Relaxed structures from a DFT study of these cases:
- bis(tert-butylimido)bis(dimethylamido)molybdenum adsorbed on a full inhibitor layer of (dimethylamino)trimethylsilane (bound by SiMe3(NMe2) + H* → SiC3H9* + C2H7N; 2.7 per nm²) on amorphous Al2O3 with 7.2 OH per nm²
- the reaction O-[C3H9Si]* + Mo(NtBu)2(NMe2)2 → O-Mo(NtBu)2(NMe2)* + [C3H9Si]NMe2 (Mo(NtBu)2(NMe2)2 = bis(tert-butylimido)bis(dimethylamido)molybdenum) at a full inhibitor layer of (dimethylamino)trimethylsilane (bound by SiMe3(NMe2) + H* → SiC3H9* + C2H7N; 2.7 per nm²) on amorphous Al2O3 with 7.2 OH per nm²
- the reaction O-H* + Mo(NtBu)2(NMe2)2 → O-Mo(NtBu)2(NMe2)* + HNMe2 (Mo(NtBu)2(NMe2)2 = bis(tert-butylimido)bis(dimethylamido)molybdenum) at a full inhibitor layer of (dimethylamino)trimethylsilane (bound by SiMe3(NMe2) + H* → SiC3H9* + C2H7N; 2.7 per nm²) on amorphous Al2O3 with 7.2 OH per nm²
- bis(tert-butylimido)bis(dimethylamido)molybdenum adsorbed on a full inhibitor layer of (dimethylamino)trimethylsilane (bound by SiMe3(NMe2) + H* → SiC3H9* + C2H7N; 2.7 per nm²), less one molecule per cell, on amorphous Al2O3 with 7.2 OH per nm²
- the reaction O-H* + Mo(NtBu)2(NMe2)2 → O-Mo(NtBu)2(NMe2)* + HNMe2 (Mo(NtBu)2(NMe2)2 = bis(tert-butylimido)bis(dimethylamido)molybdenum) at a full inhibitor layer of (dimethylamino)trimethylsilane (bound by SiMe3(NMe2) + H* → SiC3H9* + C2H7N; 2.7 per nm²), less one molecule per cell, on amorphous Al2O3 with 7.2 OH per nm²
- the reaction O-[C3H9Si]* + Mo(NtBu)2(NMe2)2 → O-Mo(NtBu)2(NMe2)* + [C3H9Si]NMe2 (Mo(NtBu)2(NMe2)2 = bis(tert-butylimido)bis(dimethylamido)molybdenum) at a full inhibitor layer of (dimethylamino)trimethylsilane (bound by SiMe3(NMe2) + H* → SiC3H9* + C2H7N; 2.7 per nm²), less one molecule per cell, on amorphous Al2O3 with 7.2 OH per nm²

They can include metastable forms and reference structures, such as a clean host or a free molecule. Learned potentials proposed many of the starting structures, and made any amorphous part.

A slab (Al36C18H60MoN4O61Si2), relaxed in r2SCAN+rVV10 with the first 52 atoms held:
182
Lattice="10.3634 0 0 -0.0736 10.699 0 0 0 32.5" pbc="T T F"
H 0.559 4.656 6
H 9.607 0.713 6.199
H 5.632 10.403 6.731
O 0.467 5.129 6.829
O 9.748 10.666 6.761
H 9.216 6.821 7.071
O 5.081 10.394 7.52
H 5.85 3.325 7.611
H 1.074 0.032 7.696
O 8.667 6.339 7.703
O 9.895 2.857 7.856
O 7.309 9.059 7.923
O 7.394 1.112 8.008
O 5.21 2.731 8.013
O 2.407 3.369 8.13
Al 9.449 4.684 8.081
Al 1.776 5.05 8.104
O 2.843 6.349 8.106
Al 8.641 10.293 8.097
O 1.708 0.529 8.281
Al 1.059 2.227 8.485
Al 5.694 1.061 8.626
O 7.882 4.029 8.639
O 9.609 8.793 8.656
Al 8.473 2.212 8.85
Al 5.698 9.097 8.78
Al 8.071 7.672 8.858
O 3.776 9.044 9.201
Al 3.864 3.176 9.336
O 0.419 4.942 9.326
O 9.387 0.712 9.424
Al 3.141 7.388 9.432
O 4.031 1.361 9.509
O 6.329 7.542 9.528
Al 2.936 10.63 9.5
O 5.972 10.427 9.972
Al 6.879 4.149 10.114
O 0.801 2.328 10.245
O 5.134 4.168 10.174
Al 10.305 8.272 10.16
O 1.593 7.613 10.329
O 9.011 7.104 10.36
O 7.605 2.534 10.503
O 2.728 4.054 10.619
Al 0.226 0.58 10.739
O 4.096 6.629 10.674
Al 0.954 4.024 10.781
O 1.936 10.629 10.955
O 7.274 5.504 11.122
Al 5.875 6.843 11.183
O 9.971 9.604 11.252
Al 4.009 4.947 11.604
Al 5.876 10.12 11.642
Al 8.893 5.924 11.7
O 10.061 4.546 11.947
Al 8.007 1.813 12.091
Al 1.996 7.276 12.081
O 9.726 1.305 12.209
O 6.372 8.46 12.208
O 4.383 10.548 12.505
O 6.868 0.556 12.583
O 2.481 5.651 12.567
O 5.237 5.973 12.617
O 0.283 7.434 12.664
Al 2.548 10.396 12.688
O 4.492 3.597 12.798
Al 10.099 9.137 12.901
O 2.748 8.532 13.071
O 7.612 3.125 13.169
O 2.305 1.431 13.309
O 8.621 5.919 13.504
O 0.889 10.234 13.531
Al 0.372 1.217 13.728
Al 3.512 2.544 13.793
Al 6.015 3.352 13.789
Al 9.688 4.326 13.819
Al 7.08 8.54 13.894
Al 5.38 0.238 14.039
O 8.831 8.602 13.96
Al 2.258 5.392 14.301
Al 5.146 6.168 14.319
O 0.224 2.883 14.353
Al 9.959 7.038 14.435
O 5.074 1.918 14.488
O 0.551 5.511 14.52
H 1.624 3.333 14.834
O 2.585 3.708 14.794
O 6.504 7.162 14.807
O 6.655 10.03 14.818
O 6.038 4.733 14.913
O 3.502 6.55 14.876
Al 2.859 8.342 14.943
O 3.918 9.979 14.913
O 9.436 0.844 14.982
Al 7.654 5.62 15.085
O 0.999 8.027 15.183
O 8.644 4.142 15.354
Al 9.297 2.522 15.821
Al 8.057 10.673 15.772
O 8.861 6.744 15.93
H 3.955 10.05 15.883
H 0.847 8.286 16.101
H 8.543 7.598 16.285
O 7.751 1.59 16.509
O 3.064 8.577 16.698
H 5.579 3.107 16.841
H 5.339 0.747 16.933
H 1.014 5.656 16.868
O 8.425 9.402 16.885
O -0.007 2.68 17.18
H 7.265 1.777 17.331
H 2.409 4.655 17.326
H 2.981 7.813 17.27
C 1.482 5.108 17.688
H 3.885 0.909 17.934
C 5.275 3.197 17.888
H 4.193 3.397 17.898
C 4.981 0.821 17.969
H 10.252 7.252 18.029
H 8.645 5.171 18.084
H 0.89 8.715 18.203
Si 0.314 3.784 18.323
H 5.788 4.051 18.327
H 9.944 0.758 18.541
H 1.738 5.821 18.476
Si 8.835 9.237 18.471
H 5.154 10.592 18.482
N 5.599 1.973 18.624
C 0.008 8.185 18.58
C 9.076 4.577 18.894
H 7.241 7.387 18.899
C 9.284 0.198 19.209
H 8.349 3.808 19.175
H 6.517 8.937 19.344
H 8.398 0.809 19.397
C 7.445 8.357 19.36
H 2.167 2.638 19.546
H 0.22 7.918 19.619
C 1.158 2.986 19.79
H 9.216 5.238 19.755
H 4.694 5.941 19.799
H 2.101 0.175 19.937
H 3.125 9.487 19.878
H 3.19 5.058 20.1
H 9.806 0.072 20.162
H 0.591 2.131 20.159
H 7.704 8.175 20.407
C 2.486 10.084 20.533
Mo 5.574 2.008 20.646
H 1.248 3.706 20.608
C 3.971 5.657 20.567
H 1.693 9.44 20.924
H 3.524 6.567 20.975
N 4.425 0.786 21.147
N 5.22 3.665 21.094
N 7.258 1.537 21.548
H 8.013 3.499 21.541
H 6.532 5.928 21.513
H 9.242 2.229 21.653
C 4.657 4.854 21.679
C 3.296 10.676 21.692
H 4.593 8.943 21.849
H 6.738 10.2 21.808
H 2.011 1.624 22.034
C 8.233 2.524 21.971
H 8.454 10.61 21.959
C 7.507 0.253 22.174
H 2.839 3.882 22.338
C 5.801 5.675 22.284
C 3.943 9.537 22.494
C 2.468 0.814 22.602
H 5.414 6.602 22.714
C 3.646 4.479 22.763
H 3.171 8.882 22.907
H 1.675 0.195 23.028
H 8.244 2.617 23.067
H 6.304 5.108 23.069
H 3.22 5.378 23.215
H 7.408 0.324 23.267
H 4.538 9.936 23.317
H 3.051 1.247 23.416
H 4.131 3.891 23.544

A slab (Al36C6H30O61Si2), relaxed in r2SCAN+rVV10 with the first 52 atoms held:
135
Lattice="10.3634 0 0 -0.0736 10.699 0 0 0 27.5" pbc="T T F"
H 0.559 4.656 6
H 9.607 0.713 6.199
H 5.632 10.403 6.731
O 0.467 5.129 6.829
O 9.748 10.666 6.761
H 9.216 6.821 7.071
O 5.081 10.394 7.52
H 5.85 3.325 7.611
H 1.074 0.032 7.696
O 8.667 6.339 7.703
O 9.895 2.857 7.856
O 7.309 9.059 7.923
O 7.394 1.112 8.008
O 5.21 2.731 8.013
O 2.407 3.369 8.13
Al 9.449 4.684 8.081
Al 1.776 5.05 8.104
O 2.843 6.349 8.106
Al 8.641 10.293 8.097
O 1.708 0.529 8.281
Al 1.059 2.227 8.485
Al 5.694 1.061 8.626
O 7.882 4.029 8.639
O 9.609 8.793 8.656
Al 8.473 2.212 8.85
Al 5.698 9.097 8.78
Al 8.071 7.672 8.858
O 3.776 9.044 9.201
Al 3.864 3.176 9.336
O 0.419 4.942 9.326
O 9.387 0.712 9.424
Al 3.141 7.388 9.432
O 4.031 1.361 9.509
O 6.329 7.542 9.528
Al 2.936 10.63 9.5
O 5.972 10.427 9.972
Al 6.879 4.149 10.114
O 0.801 2.328 10.245
O 5.134 4.168 10.174
Al 10.305 8.272 10.16
O 1.593 7.613 10.329
O 9.011 7.104 10.36
O 7.605 2.534 10.503
O 2.728 4.054 10.619
Al 0.226 0.58 10.739
O 4.096 6.629 10.674
Al 0.954 4.024 10.781
O 1.936 10.629 10.955
O 7.274 5.504 11.122
Al 5.875 6.843 11.183
O 9.971 9.604 11.252
Al 4.009 4.947 11.604
Al 5.879 10.122 11.641
Al 8.893 5.927 11.702
O 10.065 4.55 11.953
Al 8.007 1.818 12.091
Al 1.993 7.276 12.082
O 9.727 1.311 12.204
O 6.368 8.455 12.198
O 4.379 10.544 12.5
O 6.869 0.559 12.58
O 2.479 5.65 12.568
O 5.236 5.975 12.62
O 0.281 7.435 12.668
Al 2.546 10.395 12.687
O 4.496 3.598 12.802
Al 10.097 9.138 12.902
O 2.746 8.53 13.072
O 7.609 3.122 13.176
O 2.299 1.437 13.298
O 8.624 5.927 13.508
O 0.889 10.236 13.527
Al 0.374 1.221 13.718
Al 3.507 2.546 13.788
Al 6.013 3.342 13.806
Al 9.698 4.341 13.824
Al 7.072 8.523 13.878
Al 5.357 0.235 14.039
O 8.823 8.612 13.963
Al 2.26 5.394 14.302
Al 5.143 6.158 14.324
O 0.22 2.885 14.361
Al 9.958 7.045 14.448
O 5.059 1.914 14.497
O 0.556 5.521 14.534
H 1.621 3.335 14.832
O 2.581 3.709 14.791
O 6.502 7.154 14.805
O 6.623 10.005 14.79
O 6.037 4.726 14.928
O 3.499 6.552 14.88
Al 2.851 8.344 14.946
O 3.887 10 14.908
O 9.428 0.836 14.953
Al 7.653 5.624 15.091
O 0.989 8.042 15.188
O 8.65 4.154 15.354
Al 8.035 10.663 15.703
Al 9.27 2.514 15.783
O 8.86 6.751 15.94
H 3.903 10.079 15.879
H 0.822 8.367 16.083
O 7.645 1.612 16.331
H 8.537 7.604 16.291
O 3.061 8.601 16.691
O 8.401 9.442 16.861
H 0.989 5.504 17.027
H 7.086 1.869 17.064
O 10.226 2.563 17.215
H 2.926 7.878 17.304
H 2.399 4.479 17.378
C 1.483 4.904 17.797
H 8.687 5.01 18.304
H 0.088 7.642 18.267
Si 0.312 3.569 18.407
H 0.713 9.301 18.392
Si 8.594 9.254 18.484
H 1.766 5.569 18.619
H 7.458 7.047 18.591
H 6.315 8.368 18.848
C -0.043 8.605 18.771
H 9.032 0.968 18.887
C 9.162 4.43 19.101
C 7.326 8.018 19.073
C 8.411 0.192 19.343
H 7.365 0.509 19.285
H 2.022 2.032 19.323
H 8.43 3.714 19.486
C 1.179 2.589 19.742
H 0.163 8.442 19.832
H 9.408 5.122 19.91
H 0.51 1.866 20.214
H 7.39 7.854 20.152
H 8.669 0.13 20.403
H 1.569 3.243 20.526

A slab (Al36C6H30O61Si2), relaxed in r2SCAN+rVV10 with the first 52 atoms held:
135
Lattice="10.3634 0 0 -0.0736 10.699 0 0 0 27.5" pbc="T T F"
H 0.559 4.656 6
H 9.607 0.713 6.199
H 5.632 10.403 6.731
O 0.467 5.129 6.829
O 9.748 10.666 6.761
H 9.216 6.821 7.071
O 5.081 10.394 7.52
H 5.85 3.325 7.611
H 1.074 0.032 7.696
O 8.667 6.339 7.703
O 9.895 2.857 7.856
O 7.309 9.059 7.923
O 7.394 1.112 8.008
O 5.21 2.731 8.013
O 2.407 3.369 8.13
Al 9.449 4.684 8.081
Al 1.776 5.05 8.104
O 2.843 6.349 8.106
Al 8.641 10.293 8.097
O 1.708 0.529 8.281
Al 1.059 2.227 8.485
Al 5.694 1.061 8.626
O 7.882 4.029 8.639
O 9.609 8.793 8.656
Al 8.473 2.212 8.85
Al 5.698 9.097 8.78
Al 8.071 7.672 8.858
O 3.776 9.044 9.201
Al 3.864 3.176 9.336
O 0.419 4.942 9.326
O 9.387 0.712 9.424
Al 3.141 7.388 9.432
O 4.031 1.361 9.509
O 6.329 7.542 9.528
Al 2.936 10.63 9.5
O 5.972 10.427 9.972
Al 6.879 4.149 10.114
O 0.801 2.328 10.245
O 5.134 4.168 10.174
Al 10.305 8.272 10.16
O 1.593 7.613 10.329
O 9.011 7.104 10.36
O 7.605 2.534 10.503
O 2.728 4.054 10.619
Al 0.226 0.58 10.739
O 4.096 6.629 10.674
Al 0.954 4.024 10.781
O 1.936 10.629 10.955
O 7.274 5.504 11.122
Al 5.875 6.843 11.183
O 9.971 9.604 11.252
Al 4.009 4.947 11.604
Al 5.879 10.122 11.643
Al 8.892 5.928 11.702
O 10.067 4.554 11.955
Al 8.006 1.815 12.092
Al 1.995 7.277 12.081
O 9.728 1.312 12.203
O 6.368 8.454 12.197
O 4.381 10.545 12.505
O 6.873 0.553 12.585
O 2.477 5.65 12.566
O 5.237 5.973 12.618
O 0.286 7.441 12.672
Al 2.547 10.397 12.687
O 4.49 3.602 12.81
Al 10.1 9.143 12.902
O 2.753 8.529 13.07
O 7.604 3.117 13.175
O 2.3 1.442 13.301
O 8.628 5.937 13.507
O 0.893 10.239 13.524
Al 0.378 1.226 13.716
Al 3.506 2.548 13.799
Al 6.013 3.341 13.809
Al 9.706 4.351 13.826
Al 7.075 8.519 13.877
Al 5.36 0.232 14.046
O 8.825 8.62 13.965
Al 2.26 5.392 14.301
Al 5.145 6.152 14.321
O 0.219 2.89 14.36
O 5.059 1.912 14.5
O 0.56 5.529 14.541
Al 9.962 7.055 14.451
O 2.582 3.711 14.808
O 6.502 7.152 14.802
O 6.624 9.994 14.799
O 9.433 0.839 14.948
H 1.624 3.338 14.85
O 6.039 4.725 14.93
O 3.502 6.543 14.875
Al 2.862 8.337 14.94
O 3.887 10 14.916
Al 7.654 5.632 15.09
O 0.999 8.053 15.188
O 8.651 4.163 15.345
Al 8.043 10.658 15.695
Al 9.252 2.517 15.767
O 8.862 6.76 15.938
H 3.917 10.061 15.887
H 0.836 8.375 16.084
O 7.624 1.612 16.294
H 8.555 7.599 16.333
O 3.098 8.555 16.687
O 8.461 9.476 16.88
H 7.04 1.872 17.007
H 0.626 5.6 17.127
O 10.171 2.569 17.224
H 3.05 7.797 17.269
H 2.081 4.691 17.586
H 0.641 0.323 17.936
C 1.107 5.047 17.938
H 1.112 9.339 17.986
H 8.229 4.793 18.217
Si 9.013 9.561 18.435
Si 0.027 3.603 18.459
C 0.441 10.066 18.451
H 9.38 7.121 18.652
H 1.282 5.734 18.771
H 8.287 1.129 18.995
C 8.726 4.255 19.03
H 7.765 7.555 19.213
C 8.81 7.875 19.199
H 8.073 3.439 19.349
H 6.93 10.632 19.273
C 8.075 0.126 19.371
H 0.791 10.201 19.479
H 1.799 2.27 19.576
C 0.852 2.719 19.883
H 8.818 4.947 19.869
H 9.171 7.873 20.231
H 0.219 1.92 20.276
H 8.315 0.12 20.437
H 1.059 3.413 20.702

A slab (Al36C18H60MoN4O61Si2), relaxed in r2SCAN+rVV10 with the first 52 atoms held:
182
Lattice="10.3634 0 0 -0.0736 10.699 0 0 0 32.5" pbc="T T F"
H 0.559 4.656 6
H 9.607 0.713 6.199
H 5.632 10.403 6.731
O 0.467 5.129 6.829
O 9.748 10.666 6.761
H 9.216 6.821 7.071
O 5.081 10.394 7.52
H 5.85 3.325 7.611
H 1.074 0.032 7.696
O 8.667 6.339 7.703
O 9.895 2.857 7.856
O 7.309 9.059 7.923
O 7.394 1.112 8.008
O 5.21 2.731 8.013
O 2.407 3.369 8.13
Al 9.449 4.684 8.081
Al 1.776 5.05 8.104
O 2.843 6.349 8.106
Al 8.641 10.293 8.097
O 1.708 0.529 8.281
Al 1.059 2.227 8.485
Al 5.694 1.061 8.626
O 7.882 4.029 8.639
O 9.609 8.793 8.656
Al 8.473 2.212 8.85
Al 5.698 9.097 8.78
Al 8.071 7.672 8.858
O 3.776 9.044 9.201
Al 3.864 3.176 9.336
O 0.419 4.942 9.326
O 9.387 0.712 9.424
Al 3.141 7.388 9.432
O 4.031 1.361 9.509
O 6.329 7.542 9.528
Al 2.936 10.63 9.5
O 5.972 10.427 9.972
Al 6.879 4.149 10.114
O 0.801 2.328 10.245
O 5.134 4.168 10.174
Al 10.305 8.272 10.16
O 1.593 7.613 10.329
O 9.011 7.104 10.36
O 7.605 2.534 10.503
O 2.728 4.054 10.619
Al 0.226 0.58 10.739
O 4.096 6.629 10.674
Al 0.954 4.024 10.781
O 1.936 10.629 10.955
O 7.274 5.504 11.122
Al 5.875 6.843 11.183
O 9.971 9.604 11.252
Al 4.009 4.947 11.604
Al 8.886 5.922 11.68
Al 5.923 10.148 11.68
O 10.072 4.558 11.957
Al 8.068 1.771 12.055
Al 1.986 7.295 12.089
O 9.816 1.375 12.197
O 6.312 8.414 12.179
O 7.258 0.307 12.428
O 2.469 5.658 12.562
O 5.233 5.937 12.604
O 4.425 10.563 12.612
O 0.277 7.481 12.701
Al 2.535 10.36 12.721
O 4.482 3.563 12.819
Al 10.037 9.18 12.899
O 2.745 8.519 13.096
O 7.555 3.004 13.185
O 2.283 1.417 13.325
O 8.631 5.949 13.475
O 0.856 10.226 13.558
Al 0.392 1.237 13.719
Al 3.478 2.537 13.805
Al 5.984 3.254 13.826
Al 9.74 4.374 13.812
Al 7.027 8.557 13.823
O 8.784 8.642 13.985
Al 4.985 0.067 14.346
Al 2.263 5.402 14.288
Al 5.138 6.135 14.294
O 0.239 2.909 14.394
Al 9.956 7.078 14.426
O 0.561 5.55 14.533
O 4.978 1.852 14.568
H 1.596 3.352 14.834
O 2.569 3.723 14.803
O 6.483 7.16 14.765
O 6.486 10.012 14.756
O 9.386 0.893 14.921
O 6.034 4.7 14.902
O 3.51 6.537 14.888
Al 7.633 5.635 15.011
Al 2.86 8.345 15.039
O 3.642 9.91 15.152
O 8.651 4.198 15.295
O 1.029 8.003 15.275
Al 7.982 0.069 15.554
Al 9.214 2.559 15.73
O 8.819 6.76 15.895
H 0.869 10.273 16.126
O 7.535 1.732 16.166
H 8.465 7.592 16.248
H 0.906 8.026 16.234
H 6.858 2.081 16.743
H 0.818 5.473 16.841
O 8.3 9.677 16.84
H 3.034 7.025 17.025
O 3.069 7.993 16.991
H 5.538 0.494 17.156
H 5.669 9.438 17.182
C 0.767 10.426 17.199
O 10.017 2.646 17.27
H 5.582 7.053 17.294
H 3.43 10.128 17.335
H 0.922 0.795 17.403
H 5.547 5.29 17.387
H 2.155 4.499 17.478
H 10.152 7.332 17.578
C 1.219 5.004 17.741
H 1.571 9.884 17.697
C 5.371 10.298 17.778
Si 9.547 9.728 17.904
C 5.49 6.21 17.988
H 8.376 5.23 18.069
N 3.971 10.156 18.207
H 3.716 1.537 18.434
Si -0.022 3.771 18.389
C 9.902 7.979 18.417
H 1.448 5.782 18.472
H 6.026 10.382 18.642
H 6.358 6.224 18.664
N 4.23 6.26 18.706
C 8.75 4.623 18.897
H 9.06 7.491 18.906
C 3.614 0.612 19.012
H 8.904 1.098 18.993
H 4.27 4.21 19.107
H 0.395 7.956 19.086
Mo 3.726 8.143 19.148
H 7.986 3.885 19.159
H 2.573 0.489 19.299
C 9.198 0.114 19.367
C 4.113 5.162 19.635
H 1.624 2.457 19.745
H 7.434 8.513 19.692
H 8.89 5.282 19.759
H 4.229 0.672 19.909
H 10.092 0.264 19.981
C 0.726 3.043 19.953
H 8.341 10.426 20.013
H 3.121 5.144 20.083
N 2.272 8.007 20.128
N 4.952 8.495 20.34
H 4.862 5.218 20.444
H 0.028 2.416 20.508
H 1.023 3.868 20.61
H 7.197 7.021 20.603
H 6.432 0.055 20.711
C 7.281 8.106 20.689
H 10.281 7.137 21.145
H 10.234 8.904 21.07
H 8.149 8.341 21.305
C 6.007 8.679 21.302
C 1.833 8.093 21.521
C 0.306 8.053 21.592
C 6.167 10.175 21.613
H 1.849 10.254 21.613
H 1.915 5.967 21.907
H 3.391 9.507 22.047
C 2.312 9.412 22.132
H 5.268 10.567 22.091
H 3.453 6.797 22.167
C 2.377 6.881 22.285
H 7.01 10.323 22.292
H 5.594 6.867 22.423
C 5.727 7.933 22.612
H -0.006 8.09 22.64
H 4.843 8.316 23.121
H 2.031 9.464 23.187
H 2.139 6.97 23.348
H 6.585 8.056 23.278

A slab (Al36C16H53MoN3O61Si2), relaxed in r2SCAN+rVV10 with the first 52 atoms held:
172
Lattice="10.3634 0 0 -0.0736 10.699 0 0 0 32.5" pbc="T T F"
H 0.559 4.656 6
H 9.607 0.713 6.199
H 5.632 10.403 6.731
O 0.467 5.129 6.829
O 9.748 10.666 6.761
H 9.216 6.821 7.071
O 5.081 10.394 7.52
H 5.85 3.325 7.611
H 1.074 0.032 7.696
O 8.667 6.339 7.703
O 9.895 2.857 7.856
O 7.309 9.059 7.923
O 7.394 1.112 8.008
O 5.21 2.731 8.013
O 2.407 3.369 8.13
Al 9.449 4.684 8.081
Al 1.776 5.05 8.104
O 2.843 6.349 8.106
Al 8.641 10.293 8.097
O 1.708 0.529 8.281
Al 1.059 2.227 8.485
Al 5.694 1.061 8.626
O 7.882 4.029 8.639
O 9.609 8.793 8.656
Al 8.473 2.212 8.85
Al 5.698 9.097 8.78
Al 8.071 7.672 8.858
O 3.776 9.044 9.201
Al 3.864 3.176 9.336
O 0.419 4.942 9.326
O 9.387 0.712 9.424
Al 3.141 7.388 9.432
O 4.031 1.361 9.509
O 6.329 7.542 9.528
Al 2.936 10.63 9.5
O 5.972 10.427 9.972
Al 6.879 4.149 10.114
O 0.801 2.328 10.245
O 5.134 4.168 10.174
Al 10.305 8.272 10.16
O 1.593 7.613 10.329
O 9.011 7.104 10.36
O 7.605 2.534 10.503
O 2.728 4.054 10.619
Al 0.226 0.58 10.739
O 4.096 6.629 10.674
Al 0.954 4.024 10.781
O 1.936 10.629 10.955
O 7.274 5.504 11.122
Al 5.875 6.843 11.183
O 9.971 9.604 11.252
Al 4.009 4.947 11.604
Al 8.893 5.934 11.688
Al 5.927 10.148 11.681
O 10.08 4.566 11.97
Al 8.063 1.768 12.061
Al 1.957 7.268 12.071
O 9.816 1.375 12.199
O 6.314 8.413 12.186
O 7.268 0.294 12.436
O 2.461 5.645 12.565
O 5.225 5.942 12.613
O 4.437 10.564 12.62
O 0.236 7.445 12.656
Al 2.55 10.361 12.711
O 4.476 3.565 12.831
Al 10.044 9.162 12.888
O 2.719 8.508 13.042
O 7.539 2.993 13.192
O 2.282 1.414 13.326
O 8.63 5.948 13.489
O 0.858 10.218 13.555
Al 0.4 1.24 13.716
Al 3.481 2.527 13.814
Al 5.976 3.252 13.845
Al 9.755 4.394 13.828
Al 7.023 8.561 13.832
O 8.786 8.644 13.984
Al 2.272 5.39 14.291
Al 5.127 6.151 14.305
Al 5.006 0.052 14.372
O 0.24 2.92 14.392
Al 9.923 7.078 14.429
O 4.975 1.841 14.576
O 0.579 5.59 14.569
H 1.597 3.349 14.844
O 2.571 3.716 14.814
O 6.484 7.159 14.769
O 6.516 10.002 14.803
O 9.436 0.875 14.938
O 6.016 4.707 14.92
O 3.483 6.572 14.883
Al 2.807 8.342 14.944
Al 7.62 5.636 15.025
O 3.653 9.848 15.098
O 0.922 8.112 15.204
O 8.646 4.199 15.291
H 0.6 8.979 15.494
Al 8.045 0.027 15.585
Al 9.198 2.551 15.718
O 8.814 6.758 15.914
O 7.549 1.69 16.134
H 8.49 7.605 16.264
H 1.361 10.271 16.632
H 6.862 1.981 16.732
O 8.507 9.642 16.837
O 2.731 8.08 16.941
H 0.949 5.39 16.999
H 1.906 7.597 17.095
O 9.966 2.647 17.268
H 0.75 0.939 17.495
H 5.213 1.304 17.603
H 2.179 4.276 17.61
C 0.856 10.565 17.553
H 10.134 7.256 17.778
C 1.292 4.854 17.89
H 5.699 5.174 17.972
H 8.42 5.247 18.015
H 7.329 7.017 17.965
Si 9.633 9.705 18.033
H 6.611 0.518 18.379
H 6.784 8.649 18.361
H 1.576 10.38 18.359
Si 10.289 3.701 18.45
C 5.738 1.147 18.551
N 5.329 7.156 18.555
C 6.7 7.603 18.639
C 10.045 7.973 18.595
Mo 3.769 8.287 18.639
H 3.048 1.494 18.713
H 1.577 5.58 18.656
H 4.14 5.433 18.768
C 5.189 5.726 18.771
H 6.071 2.111 18.947
C 8.727 4.639 18.867
N 4.367 9.889 18.952
H 7.93 3.921 19.085
H 0.633 7.99 19.133
H 8.735 0.933 19.272
H 9.296 7.575 19.282
C 4.776 0.469 19.528
C 8.954 10.61 19.521
C 3.522 1.325 19.68
H 8.831 5.294 19.736
H 5.643 5.43 19.728
H 7.093 7.454 19.656
H 0.931 1.858 19.787
H 8.089 10.088 19.933
C 0.458 2.812 20.016
N 2.849 7.665 19.993
H 3.786 2.294 20.113
H 2.803 0.84 20.339
H 9.709 10.67 20.31
H 1.169 3.41 20.591
H 9.965 2.604 20.662
H 6.183 10.245 20.82
C 5.431 0.253 20.895
H 0.643 6.438 20.9
H 2.061 5.434 21.228
H 0.813 8.979 21.21
H 5.818 1.198 21.285
C 2.445 7.558 21.376
C 1.53 6.338 21.526
H 4.627 10.558 21.602
H 2.361 9.7 21.679
C 1.713 8.832 21.808
H 4.233 6.456 21.91
H 4.383 8.21 22.098
C 3.709 7.362 22.221
H 1.214 6.23 22.566
H 1.423 8.767 22.859
H 3.447 7.269 23.278
